Relaxed surfaces of ThBeO3 (Pm-3m)

Miller indices refer to the conventional cell with roughly a = 3.6 Å. A slab's termination, or an adsorbate's site, needn't be the most stable one. Unless it was free, the lattice is the bulk crystal's, which may come from another functional.

A (210) slab (14 Be, 42 O and 14 Th atoms), relaxed in r2SCAN with the first 24 atoms held:
70
Lattice="7.2834 0 0 0 8.143 0 0 0 27.0203" pbc="T T F"
Th 0 3.257 11.882
Th 3.642 3.257 11.882
O 1.821 7.329 11.882
O 5.463 7.329 11.882
O 1.821 1.629 12.696
O 5.463 1.629 12.696
O 0 5.7 12.696
Be 1.821 5.7 12.696
O 3.642 5.7 12.696
Be 5.463 5.7 12.696
Th 0 0 13.51
Th 3.642 0 13.51
O 1.821 4.072 13.51
O 5.463 4.072 13.51
O 0 2.443 14.324
Be 1.821 2.443 14.324
O 3.642 2.443 14.324
Be 5.463 2.443 14.324
O 1.821 6.514 14.324
O 5.463 6.514 14.324
O 1.821 0.814 15.139
O 5.463 0.814 15.139
Th 0 4.886 15.139
Th 3.642 4.886 15.139
O 5.604 2.796 7.562
O 1.877 2.577 7.788
Be 1.864 6.908 7.898
O 0.462 7.444 8.062
O 3.076 7.771 8.221
Be 6.076 4.062 8.355
Th 7.273 1.474 8.472
O 2.045 5.505 8.466
Th 3.829 1.729 8.569
O 5.479 5.437 8.555
Be 1.805 3.946 8.731
O 0.161 3.891 9.19
O 5.534 7.974 9.489
O 3.241 3.61 9.649
Th 3.857 6.176 9.851
Th 7.256 6.202 10.028
O 5.601 2.175 10.276
O 0.834 1.231 10.472
Be 5.221 0.657 10.896
O 3.52 0.889 10.937
O 1.675 4.801 11.142
O 5.501 4.847 11.093
Be 1.982 0.667 11.327
Be 5.623 7.476 15.693
O 1.859 3.296 15.928
O 5.317 3.342 15.878
O 7.162 7.254 16.083
Be 1.58 7.486 16.124
O 4.475 6.912 16.548
O 1.959 5.968 16.744
Th 3.614 1.941 16.992
Th 0.216 1.967 17.169
O 6.882 4.534 17.371
O 1.892 0.169 17.532
O 3.803 4.252 17.831
Be 5.446 4.197 18.289
O 1.838 2.706 18.465
Th 0.187 6.414 18.451
Th 3.631 6.669 18.548
O 5.687 2.638 18.554
Be 2.434 4.081 18.665
O 6.717 0.372 18.799
O 4.104 0.699 18.958
Be 5.505 1.235 19.122
O 5.518 5.566 19.232
O 1.962 5.347 19.458

A (210) slab (7 Be, 21 O and 7 Th atoms), relaxed in r2SCAN with the first 15 atoms held:
35
Lattice="3.6417 0 0 0 8.143 0 0 0 26.206" pbc="T T F"
O 1.821 2.443 11.067
Th 0 6.514 11.067
O 0 0.814 11.882
Be 1.821 0.814 11.882
O 1.821 4.886 11.882
Th 0 3.257 12.696
O 1.821 7.329 12.696
O 1.821 1.629 13.51
O 0 5.7 13.51
Be 1.821 5.7 13.51
Th 0 0 14.324
O 1.821 4.072 14.324
O 0 2.443 15.139
Be 1.821 2.443 15.139
O 1.821 6.514 15.139
O 1.821 5.099 6.581
Th 0 5.241 7.728
O 1.821 1.391 8.206
O 0 7.45 8.35
Be 1.821 7.953 8.552
O 1.821 5.527 9.365
Th 0 1.63 9.595
O 0 3.926 9.922
O 1.821 8.017 10.171
Be 1.821 4.195 10.399
O 1.821 0.883 15.765
Th 0 5.065 16.235
O 1.821 3.284 16.829
O 0 7.338 16.845
Th 0 1.539 17.526
Be 1.821 7.235 17.54
O 1.821 5.638 17.735
Be 1.821 4.126 18.236
O 1.821 0.453 18.404
O 0 3.731 18.478

A (110) slab (6 Be, 18 O and 6 Th atoms), relaxed in r2SCAN with the first 12 atoms held:
30
Lattice="3.6417 0 0 0 5.1501 0 0 0 31.0703" pbc="T T F"
O 1.821 1.288 12.96
O 1.821 3.863 12.96
O 0 0 14.248
Be 1.821 0 14.248
Th 0 2.575 14.248
O 1.821 1.288 15.535
O 1.821 3.863 15.535
Th 0 0 16.823
O 0 2.575 16.823
Be 1.821 2.575 16.823
O 1.821 1.288 18.11
O 1.821 3.863 18.11
O 1.821 2.575 7.796
Th 0 2.575 8.946
O 0 5.149 9.022
Be 1.821 5.15 9.422
O 1.821 1.263 10.375
O 1.821 3.886 10.375
Th 0 0 11.704
O 0 2.575 11.7
Be 1.821 2.575 11.661
Be 1.821 0 19.41
Th 0 2.575 19.366
O 0 5.15 19.37
O 1.821 1.311 20.696
O 1.821 3.838 20.695
Be 1.821 2.575 21.649
O 0 2.574 22.048
Th 0 0 22.124
O 1.821 0 23.274

A (221) slab (18 Be, 54 O and 18 Th atoms), relaxed in r2SCAN with the first 36 atoms held:
90
Lattice="8.143 0 0 -3.2572 9.7716 0 0 0 26.545" pbc="T T F"
O 7.329 1.086 11.452
Be 2.443 3.529 11.452
O 6.514 3.529 11.452
O 5.7 5.972 11.452
Be 0.814 8.414 11.452
O 4.886 8.414 11.452
Th 4.886 1.629 12.059
O 4.072 4.072 12.059
Th 3.257 6.514 12.059
O 2.443 8.957 12.059
O 2.443 2.171 12.666
O 1.629 4.614 12.666
Be 5.7 4.614 12.666
O 0.814 7.057 12.666
O 0 9.5 12.666
Be 4.072 9.5 12.666
O 0.814 0.271 13.273
Th 0 2.714 13.273
O -0.814 5.157 13.273
Th -1.629 7.6 13.273
Be 2.443 0.814 13.879
O 6.514 0.814 13.879
O 5.7 3.257 13.879
Be 0.814 5.7 13.879
O 4.886 5.7 13.879
O 4.072 8.143 13.879
O 4.072 1.357 14.486
Th 3.257 3.8 14.486
O 2.443 6.243 14.486
Th 1.629 8.686 14.486
O 1.629 1.9 15.093
Be 5.7 1.9 15.093
O 0.814 4.343 15.093
O 0 6.786 15.093
Be 4.072 6.786 15.093
O -0.814 9.229 15.093
O -1.112 9.165 6.842
O 2.465 8.027 7.844
Be -2.131 9.724 7.789
Th 0.151 7.927 8.009
O 3.851 3.006 8.163
O 1.304 5.732 8.189
O 0.94 1.291 8.534
Th 1.567 3.46 8.533
Be 2.548 6.627 8.701
O -2.778 8.71 8.792
O -1.488 6.314 8.863
Be 5.396 7.181 8.949
O 4.167 0.047 8.996
O 4.089 6.376 9.042
Be 4.226 1.64 9.07
O -0.709 3.853 9.162
Th 5.048 4.345 9.543
Th 3.171 9.298 9.518
O 5.787 1.845 9.638
O 2.538 4.601 10.219
O 1.913 7.29 10.229
O 3.312 1.959 10.372
Be -0.836 2.658 10.351
O -0.493 8.083 10.626
Th 1.536 0.452 10.843
O 0.812 2.841 10.811
Th -0.1 5.623 10.755
O -0.812 2.476 15.619
Th -1.619 4.956 15.565
Th -3.042 9.682 15.677
O 5.544 7.31 15.774
Be 0.698 2.783 16.147
O 5.653 0.606 16.335
O 4.004 5.48 16.295
O 3.091 7.908 16.327
O 5.033 3.131 16.366
Th 1.599 5.857 17.012
O 2.661 3.612 17.105
Th 3.12 1.184 17.158
Be 4.207 4.202 17.282
Be 2.428 9.031 17.32
O 0.701 1.713 17.391
O 0.903 8.575 17.443
O -0.324 4.304 17.594
O -1.667 9.078 17.699
Be -0.502 8.09 17.794
Th 6.596 1.995 17.999
Th 4.723 7.266 18.091
O 5.39 4.864 18.318
O -0.873 6.686 18.285
O 3.678 9.416 18.275
Be -1.266 5.229 18.366
O 4.55 1.658 18.701
O 2.826 6.394 18.679

A (310) slab (18 Be, 54 O and 18 Th atoms), relaxed in r2SCAN with the first 36 atoms held:
90
Lattice="7.2834 0 0 0 11.516 0 0 0 25.9844" pbc="T T F"
O 0 0 11.265
Be 1.821 0 11.265
O 3.642 0 11.265
Be 5.463 0 11.265
Th 0 5.758 11.265
Th 3.642 5.758 11.265
O 1.821 4.031 11.841
O 5.463 4.031 11.841
O 1.821 9.789 11.841
O 5.463 9.789 11.841
Th 0 2.303 12.416
Th 3.642 2.303 12.416
O 0 8.061 12.416
Be 1.821 8.061 12.416
O 3.642 8.061 12.416
Be 5.463 8.061 12.416
O 1.821 0.576 12.992
O 5.463 0.576 12.992
O 1.821 6.334 12.992
O 5.463 6.334 12.992
O 0 4.606 13.568
Be 1.821 4.606 13.568
O 3.642 4.606 13.568
Be 5.463 4.606 13.568
Th 0 10.364 13.568
Th 3.642 10.364 13.568
O 1.821 2.879 14.144
O 5.463 2.879 14.144
O 1.821 8.637 14.144
O 5.463 8.637 14.144
O 0 1.152 14.72
Be 1.821 1.152 14.72
O 3.642 1.152 14.72
Be 5.463 1.152 14.72
Th 0 6.91 14.72
Th 3.642 6.91 14.72
O 1.926 6.169 7.179
O 5.32 1.945 7.789
Th 0.663 4.648 7.805
O 1.595 2.385 7.883
O 3.473 10.709 7.885
Be 2.119 10.078 7.978
Be 2.582 7.139 8.151
O 2.025 8.621 8.382
Th 3.507 1.27 8.696
O 5.842 8.575 8.663
O 6.581 5.987 8.919
O 1.184 10.939 8.863
Th 7.063 1.236 8.98
O 3.865 6.888 9.029
Be 5.469 7.06 9.048
O 5.503 11.073 9.547
O 1.789 4.893 9.632
O 6.866 3.489 9.813
Th 4.054 9.288 9.843
O 3.779 3.47 10.126
Th 0.226 9.115 10.064
Be 2.132 3.509 10.319
Be 5.392 3.287 10.388
O 1.796 1.826 10.589
O 1.66 7.366 10.701
O 5.451 1.746 10.807
O 5.53 7.322 10.76
O 1.888 5.345 15.224
O 1.809 10.922 15.177
O 5.301 5.302 15.283
O 5.438 10.841 15.395
Be 1.75 9.38 15.596
Be 5.774 9.158 15.666
Th 3.868 3.553 15.921
O 0.137 9.198 15.858
Th 0.412 3.379 16.141
O 3.224 9.178 16.171
O 1.861 1.595 16.437
O 5.431 7.775 16.352
Be 1.827 5.608 16.936
O 0.223 5.779 16.956
Th 3.422 11.431 17.005
O 4.826 1.729 17.121
O 2.939 6.681 17.065
O 2.201 4.092 17.322
Th 7.149 11.398 17.288
O 5.667 4.046 17.603
Be 6.224 5.529 17.833
Be 5.761 2.59 18.007
O 7.114 1.959 18.099
O 5.237 10.283 18.101
Th 4.304 8.02 18.179
O 1.678 10.722 18.195
O 5.568 6.499 18.805
